Relaxed structures from a DFT study of Mg on Ga's site next to interstitial H in GaN (P63mc)

They can include metastable forms and reference structures, such as a clean host or a free molecule. Learned potentials proposed many of the starting structures, and made any amorphous part.

A periodic cell (Ga77HMgN78), relaxed in HSE06:
157
Lattice="11.1469 -2.7582 5.178 -1.5924 -8.2745 10.356 6.3697 -5.5163 -10.356" pbc="T T T"
N 7.965 -6.447 -8.376
Ga 6.362 -7.361 -7.754
N 6.366 -7.355 -5.81
N 9.555 -7.354 -5.807
N 12.734 -7.358 -5.816
N 4.774 -4.597 -5.807
Ga 6.369 -9.193 -5.181
Ga 4.773 -6.437 -5.174
Ga 7.96 -6.439 -5.169
Ga 11.146 -6.433 -5.175
N 6.362 -9.189 -3.236
N 9.563 -9.189 -3.235
N 12.741 -9.194 -3.226
N 15.925 -9.192 -3.22
N 4.773 -6.435 -3.224
N 7.962 -6.44 -3.219
N 11.148 -6.436 -3.223
N 3.183 -3.68 -3.224
N 6.369 -3.68 -3.22
Ga 4.777 -10.104 -2.596
Ga 7.965 -10.083 -2.58
Ga 11.146 -10.116 -2.589
Ga 14.328 -10.115 -2.587
Ga 6.367 -7.353 -2.587
Ga 9.557 -7.356 -2.585
Ga 12.736 -7.357 -2.588
Ga 15.913 -7.356 -2.575
Ga 4.778 -4.598 -2.589
Ga 7.964 -4.599 -2.59
N 6.147 -12.998 -0.73
N 7.941 -10.049 -0.667
N 4.77 -10.081 -0.639
N 11.141 -10.118 -0.639
N 14.33 -10.111 -0.636
N 12.74 -7.357 -0.636
N 3.179 -7.343 -0.639
N 6.361 -7.333 -0.637
N 9.562 -7.35 -0.635
N 4.783 -4.598 -0.637
N 7.972 -4.599 -0.636
N 11.149 -4.598 -0.64
N 3.208 -1.857 -0.639
Mg 7.935 -11.969 -0.036
Ga 11.131 -11.969 -0.011
Ga 14.331 -11.95 -0.001
Ga 6.385 -9.171 -0.004
Ga 9.532 -9.203 -0.011
Ga 12.728 -9.2 -0.002
Ga 4.776 -6.432 0
Ga 7.967 -6.437 -0.005
Ga 11.147 -6.439 -0.004
Ga 14.329 -6.439 0.001
Ga 3.197 -3.697 0.001
Ga 6.38 -3.686 0
Ga 4.688 -11.852 0.069
Ga 1.633 -1.043 0.068
N 11.139 -11.957 1.95
N 9.546 -9.199 1.949
N 9.557 -14.717 1.953
N 7.938 -11.967 2
N 14.328 -11.951 1.953
N 4.768 -11.943 1.98
N 3.183 -9.191 1.951
N 6.366 -9.189 1.953
N 12.733 -9.196 1.951
N 1.591 -6.434 1.951
N 4.777 -6.435 1.952
N 7.964 -6.434 1.951
N 11.147 -6.439 1.952
N 3.188 -3.679 1.952
N 6.375 -3.68 1.953
N 9.562 -3.674 1.957
Ga 6.377 -12.867 2.611
Ga 9.531 -12.866 2.582
Ga 12.729 -12.866 2.584
Ga 4.78 -10.094 2.605
Ga 7.955 -10.137 2.582
Ga 11.137 -10.119 2.58
Ga 14.326 -10.111 2.585
Ga 3.186 -7.351 2.585
Ga 6.373 -7.355 2.586
Ga 9.55 -7.366 2.582
Ga 12.738 -7.36 2.587
Ga 1.594 -4.595 2.585
Ga 4.782 -4.598 2.588
Ga 7.966 -4.598 2.587
Ga 11.151 -4.608 2.578
Ga 3.202 -1.845 2.605
Ga 6.369 -1.839 2.586
N 14.327 -15.621 4.545
N 9.556 -12.875 4.548
N 12.737 -12.869 4.541
N 1.597 -10.118 4.534
N 4.779 -10.112 4.549
N 7.958 -10.111 4.547
N 11.143 -10.113 4.538
N 3.191 -7.356 4.536
N 6.373 -7.354 4.538
N 9.551 -7.36 4.538
N 12.739 -7.353 4.542
N 1.596 -4.59 4.536
N 4.78 -4.596 4.538
N 7.966 -4.595 4.542
N 11.151 -4.603 4.545
N 6.357 -12.879 4.561
Ga 12.719 -14.708 5.176
Ga 4.774 -11.952 5.186
Ga 7.959 -11.954 5.169
Ga 11.14 -11.951 5.175
Ga 14.316 -11.929 5.176
Ga 3.186 -9.195 5.175
Ga 6.373 -9.192 5.18
Ga 9.549 -9.2 5.175
Ga 12.73 -9.193 5.175
Ga 11.137 -6.452 5.174
Ga 1.61 -6.425 5.162
Ga 4.784 -6.435 5.174
Ga 7.961 -6.437 5.175
Ga 3.19 -3.676 5.178
Ga 6.369 -3.679 5.178
Ga 9.547 -3.68 5.19
N 12.737 -14.712 7.128
N 7.961 -11.954 7.128
N 11.147 -11.95 7.132
N 3.186 -9.203 7.12
N 6.369 -9.192 7.133
N 9.555 -9.194 7.131
N 1.623 -6.419 7.123
N 4.789 -6.433 7.119
N 7.965 -6.434 7.127
N 11.147 -6.435 7.127
Ga 0.033 -7.335 7.62
Ga 9.552 -12.871 7.761
Ga 12.739 -12.872 7.761
Ga 1.6 -10.116 7.76
Ga 4.78 -10.116 7.768
Ga 7.96 -10.116 7.761
Ga 11.148 -10.112 7.765
Ga 3.214 -7.367 7.775
Ga 6.372 -7.353 7.769
Ga 9.553 -7.355 7.761
H -1.065 -7.968 9.307
N 4.795 -10.134 9.719
N 7.965 -10.115 9.715
N 11.154 -10.11 9.725
N 3.232 -7.407 9.688
N 6.382 -7.354 9.72
N 9.556 -7.349 9.712
Ga 11.151 -11.962 10.333
Ga 6.372 -9.192 10.348
Ga 9.548 -9.186 10.333
Ga 7.966 -11.952 10.353
Ga 3.214 -9.194 10.352
N 11.153 -11.958 12.291
N 6.369 -9.192 12.306
N 9.553 -9.185 12.291
Ga 7.955 -10.104 12.934

A periodic cell (Ga77HMgN78), relaxed in DD-r2SCAN (18.4% exact exchange):
157
Lattice="11.0986 -2.7462 5.1569 -1.5855 -8.2385 10.3138 6.342 -5.4924 -10.3138" pbc="T T T"
N 7.93 -6.418 -8.342
Ga 6.334 -7.329 -7.722
N 6.338 -7.322 -5.786
N 9.513 -7.322 -5.783
N 12.678 -7.326 -5.792
N 4.753 -4.577 -5.783
Ga 6.341 -9.153 -5.159
Ga 9.518 -9.152 -5.156
Ga 4.752 -6.408 -5.152
Ga 11.097 -6.405 -5.153
Ga 7.924 -6.411 -5.147
N 12.685 -9.153 -3.212
N 15.855 -9.152 -3.206
N 6.334 -9.148 -3.223
N 9.522 -9.148 -3.221
N 4.752 -6.407 -3.211
N 7.927 -6.412 -3.206
N 11.1 -6.407 -3.21
N 3.168 -3.663 -3.21
N 6.341 -3.664 -3.207
Ga 4.756 -10.059 -2.585
Ga 11.097 -10.071 -2.578
Ga 14.265 -10.07 -2.575
Ga 7.931 -10.039 -2.569
Ga 6.339 -7.321 -2.575
Ga 9.515 -7.324 -2.573
Ga 12.68 -7.324 -2.576
Ga 15.844 -7.324 -2.564
Ga 4.757 -4.578 -2.578
Ga 7.929 -4.579 -2.578
N 6.124 -12.938 -0.725
N 7.906 -10.004 -0.665
N 11.093 -10.074 -0.636
N 14.267 -10.067 -0.633
N 4.748 -10.037 -0.636
N 3.164 -7.31 -0.636
N 6.333 -7.301 -0.634
N 9.52 -7.317 -0.632
N 12.684 -7.325 -0.633
N 4.762 -4.578 -0.634
N 7.937 -4.579 -0.633
N 11.1 -4.577 -0.636
N 3.193 -1.849 -0.636
Mg 7.898 -11.918 -0.038
Ga 11.082 -11.916 -0.01
Ga 14.268 -11.898 0
Ga 9.491 -9.163 -0.01
Ga 12.673 -9.16 -0.002
Ga 6.356 -9.131 -0.003
Ga 4.754 -6.403 0.001
Ga 7.932 -6.409 -0.004
Ga 11.098 -6.41 -0.003
Ga 14.266 -6.41 0.002
Ga 3.183 -3.68 0.001
Ga 6.352 -3.67 0
Ga 4.667 -11.801 0.069
Ga 1.625 -1.038 0.069
N 9.515 -14.652 1.946
N 11.09 -11.904 1.942
N 14.265 -11.899 1.946
N 3.169 -9.151 1.943
N 9.505 -9.159 1.942
N 12.678 -9.156 1.944
N 6.338 -9.149 1.946
N 1.584 -6.405 1.944
N 4.756 -6.406 1.944
N 7.929 -6.406 1.943
N 11.098 -6.411 1.945
N 3.173 -3.662 1.944
N 6.347 -3.664 1.946
N 9.52 -3.657 1.949
N 4.747 -11.891 1.972
N 7.903 -11.914 1.993
Ga 6.348 -12.811 2.601
Ga 9.489 -12.81 2.572
Ga 12.673 -12.81 2.574
Ga 7.92 -10.092 2.572
Ga 11.088 -10.074 2.57
Ga 14.264 -10.066 2.576
Ga 4.759 -10.05 2.595
Ga 3.172 -7.319 2.575
Ga 6.345 -7.322 2.576
Ga 9.508 -7.334 2.572
Ga 12.682 -7.328 2.577
Ga 1.586 -4.574 2.575
Ga 4.761 -4.578 2.578
Ga 7.931 -4.578 2.578
Ga 11.102 -4.588 2.569
Ga 3.187 -1.836 2.595
Ga 6.341 -1.831 2.576
N 14.264 -15.553 4.527
N 6.329 -12.823 4.543
N 9.514 -12.819 4.529
N 12.681 -12.813 4.523
N 1.59 -10.074 4.516
N 4.758 -10.068 4.531
N 7.923 -10.067 4.529
N 11.094 -10.069 4.52
N 3.177 -7.324 4.517
N 6.344 -7.321 4.52
N 9.509 -7.328 4.52
N 12.683 -7.321 4.524
N 1.589 -4.57 4.517
N 4.759 -4.576 4.519
N 7.931 -4.575 4.524
N 11.102 -4.583 4.527
Ga 7.924 -11.901 5.149
Ga 1.603 -6.397 5.141
Ga 12.664 -14.644 5.155
Ga 4.753 -11.9 5.166
Ga 11.091 -11.899 5.155
Ga 14.254 -11.877 5.156
Ga 3.171 -9.155 5.155
Ga 6.345 -9.151 5.16
Ga 9.506 -9.159 5.154
Ga 12.675 -9.152 5.154
Ga 4.762 -6.406 5.153
Ga 7.926 -6.409 5.155
Ga 11.088 -6.423 5.154
Ga 6.341 -3.662 5.158
Ga 9.505 -3.664 5.169
N 12.681 -14.647 7.1
N 7.926 -11.901 7.099
N 11.098 -11.898 7.103
N 3.172 -9.163 7.091
N 6.341 -9.152 7.104
N 9.513 -9.154 7.103
N 1.617 -6.39 7.094
N 4.768 -6.404 7.09
N 7.93 -6.406 7.098
N 11.098 -6.407 7.098
Ga 0.034 -7.302 7.589
Ga 9.51 -12.815 7.731
Ga 12.683 -12.815 7.731
Ga 1.593 -10.071 7.73
Ga 4.759 -10.072 7.738
Ga 7.925 -10.072 7.73
Ga 11.099 -10.068 7.734
Ga 3.2 -7.334 7.744
Ga 6.344 -7.321 7.738
Ga 9.511 -7.323 7.731
H -1.055 -7.929 9.266
N 3.219 -7.375 9.648
N 4.773 -10.09 9.68
N 7.93 -10.071 9.676
N 11.105 -10.065 9.686
N 6.354 -7.322 9.68
N 9.514 -7.317 9.673
Ga 7.931 -11.9 10.312
Ga 11.102 -11.91 10.292
Ga 3.2 -9.154 10.311
Ga 6.343 -9.152 10.306
Ga 9.506 -9.145 10.292
N 11.104 -11.905 12.242
N 9.511 -9.145 12.242
N 6.341 -9.151 12.256
Ga 7.92 -10.059 12.882

A periodic cell (Ga77HMgN78), relaxed in r2SCAN:
157
Lattice="11.1433 -2.7573 5.1844 -1.5919 -8.2718 10.3687 6.3676 -5.5145 -10.3687" pbc="T T T"
N 7.962 -6.444 -8.386
Ga 6.36 -7.358 -7.762
N 6.364 -7.352 -5.818
N 9.551 -7.351 -5.815
N 12.729 -7.355 -5.824
N 4.772 -4.595 -5.815
Ga 6.367 -9.19 -5.186
Ga 9.557 -9.189 -5.183
Ga 4.771 -6.434 -5.179
Ga 7.956 -6.437 -5.174
Ga 11.141 -6.43 -5.179
N 6.36 -9.185 -3.241
N 9.56 -9.185 -3.239
N 12.736 -9.19 -3.23
N 15.919 -9.189 -3.224
N 4.771 -6.433 -3.229
N 7.959 -6.437 -3.224
N 11.144 -6.433 -3.228
N 3.181 -3.678 -3.228
N 6.367 -3.679 -3.225
Ga 4.775 -10.1 -2.598
Ga 7.963 -10.078 -2.581
Ga 11.142 -10.112 -2.59
Ga 14.323 -10.111 -2.588
Ga 9.554 -7.353 -2.586
Ga 12.731 -7.354 -2.589
Ga 15.907 -7.354 -2.576
Ga 6.364 -7.35 -2.588
Ga 4.776 -4.596 -2.591
Ga 7.961 -4.597 -2.591
N 6.15 -12.99 -0.729
N 7.937 -10.047 -0.669
N 4.768 -10.076 -0.64
N 11.137 -10.115 -0.64
N 14.325 -10.108 -0.637
N 12.735 -7.355 -0.637
N 3.177 -7.34 -0.64
N 6.359 -7.33 -0.639
N 9.558 -7.347 -0.636
N 4.781 -4.596 -0.639
N 7.969 -4.598 -0.637
N 11.145 -4.596 -0.641
N 3.207 -1.857 -0.64
Mg 7.926 -11.969 -0.038
Ga 11.126 -11.965 -0.01
Ga 14.326 -11.946 0
Ga 6.383 -9.167 -0.002
Ga 9.528 -9.201 -0.01
Ga 12.723 -9.197 -0.001
Ga 4.773 -6.429 0.002
Ga 7.964 -6.435 -0.003
Ga 11.143 -6.436 -0.002
Ga 14.323 -6.436 0.003
Ga 3.196 -3.696 0.002
Ga 6.378 -3.685 0.001
Ga 4.685 -11.847 0.071
Ga 1.633 -1.044 0.071
N 9.554 -14.711 1.955
N 7.934 -11.963 1.999
N 11.134 -11.952 1.951
N 4.766 -11.939 1.983
N 14.323 -11.947 1.955
N 3.181 -9.188 1.953
N 6.364 -9.186 1.955
N 9.542 -9.196 1.951
N 12.728 -9.193 1.953
N 1.59 -6.431 1.953
N 4.775 -6.432 1.954
N 7.961 -6.432 1.953
N 11.142 -6.437 1.954
N 3.186 -3.677 1.954
N 6.373 -3.679 1.955
N 9.559 -3.672 1.959
Ga 6.375 -12.862 2.616
Ga 9.527 -12.861 2.586
Ga 12.724 -12.862 2.589
Ga 4.778 -10.09 2.61
Ga 7.952 -10.134 2.586
Ga 11.132 -10.115 2.584
Ga 14.321 -10.107 2.59
Ga 6.371 -7.352 2.591
Ga 9.547 -7.364 2.587
Ga 12.734 -7.357 2.592
Ga 3.185 -7.349 2.589
Ga 1.593 -4.592 2.589
Ga 4.781 -4.596 2.593
Ga 7.963 -4.596 2.592
Ga 11.147 -4.606 2.584
Ga 3.201 -1.844 2.61
Ga 6.366 -1.838 2.591
N 12.732 -12.864 4.546
N 1.596 -10.114 4.539
N 11.139 -10.11 4.543
N 3.19 -7.353 4.541
N 6.37 -7.351 4.543
N 9.547 -7.357 4.543
N 12.734 -7.351 4.547
N 1.595 -4.588 4.541
N 4.778 -4.594 4.542
N 7.963 -4.593 4.547
N 14.321 -15.615 4.551
N 6.355 -12.874 4.566
N 9.552 -12.87 4.552
N 4.777 -10.108 4.554
N 7.955 -10.108 4.552
N 11.147 -4.602 4.551
Ga 12.714 -14.702 5.184
Ga 4.772 -11.948 5.194
Ga 7.956 -11.95 5.178
Ga 11.135 -11.947 5.183
Ga 14.311 -11.924 5.184
Ga 3.184 -9.192 5.183
Ga 6.371 -9.188 5.189
Ga 9.545 -9.197 5.183
Ga 12.726 -9.189 5.183
Ga 1.61 -6.423 5.169
Ga 4.782 -6.432 5.182
Ga 7.958 -6.435 5.183
Ga 11.133 -6.45 5.183
Ga 6.366 -3.677 5.187
Ga 9.544 -3.679 5.198
N 12.732 -14.706 7.137
N 7.958 -11.949 7.137
N 11.143 -11.946 7.14
N 3.185 -9.2 7.128
N 6.367 -9.189 7.141
N 9.552 -9.191 7.139
N 1.625 -6.414 7.131
N 4.787 -6.43 7.127
N 7.962 -6.431 7.135
N 11.142 -6.433 7.135
Ga 0.035 -7.331 7.629
Ga 9.549 -12.867 7.773
Ga 12.734 -12.867 7.773
Ga 1.599 -10.112 7.771
Ga 4.778 -10.112 7.78
Ga 7.957 -10.112 7.772
Ga 11.144 -10.108 7.776
Ga 3.214 -7.365 7.787
Ga 6.37 -7.35 7.78
Ga 9.549 -7.352 7.773
H -1.059 -7.961 9.315
N 4.793 -10.131 9.73
N 7.962 -10.112 9.727
N 11.15 -10.106 9.736
N 3.23 -7.404 9.699
N 6.379 -7.351 9.731
N 9.553 -7.346 9.723
Ga 11.147 -11.958 10.348
Ga 9.545 -9.182 10.347
Ga 7.963 -11.948 10.368
Ga 3.213 -9.19 10.366
Ga 6.369 -9.189 10.362
N 11.149 -11.953 12.306
N 6.366 -9.188 12.32
N 9.55 -9.182 12.306
Ga 7.952 -10.1 12.952
